Relaxed surfaces of Ta2CN (P4/mmm)

Miller indices refer to the conventional cell with roughly a = 3.1 Å, c = 4.4 Å. A slab's termination, or an adsorbate's site, needn't be the most stable one. Unless it was free, the lattice is the bulk crystal's, which may come from another functional.

A (100) slab (10 C, 10 N and 20 Ta atoms), relaxed in r2SCAN with the first 20 atoms held:
40
Lattice="4.4345 0 0 0 6.2589 0 0 0 30.5473" pbc="T T F"
N 0 1.565 12.144
Ta 2.217 1.565 12.144
N 0 4.694 12.144
Ta 2.217 4.694 12.144
Ta 0 0 13.709
C 2.217 0 13.709
Ta 0 3.129 13.709
C 2.217 3.129 13.709
N 0 1.565 15.274
Ta 2.217 1.565 15.274
N 0 4.694 15.274
Ta 2.217 4.694 15.274
Ta 0 0 16.838
C 2.217 0 16.838
Ta 0 3.129 16.838
C 2.217 3.129 16.838
N 0 1.565 18.403
Ta 2.217 1.565 18.403
N 0 4.694 18.403
Ta 2.217 4.694 18.403
C 2.217 0 7.459
Ta 0 0 7.773
N 0 1.643 8.944
N 0 4.616 8.944
Ta 2.217 1.529 9.053
Ta 2.217 4.73 9.053
Ta 0 3.129 10.376
Ta 0 0 10.507
C 2.217 0 10.552
C 2.217 3.129 10.574
C 2.217 0 19.974
Ta 0 3.129 20.04
C 2.217 3.129 19.995
Ta 0 0 20.172
Ta 2.217 1.6 21.494
Ta 2.217 4.659 21.494
N 0 1.486 21.604
N 0 4.773 21.604
Ta 0 3.129 22.774
C 2.217 3.129 23.088
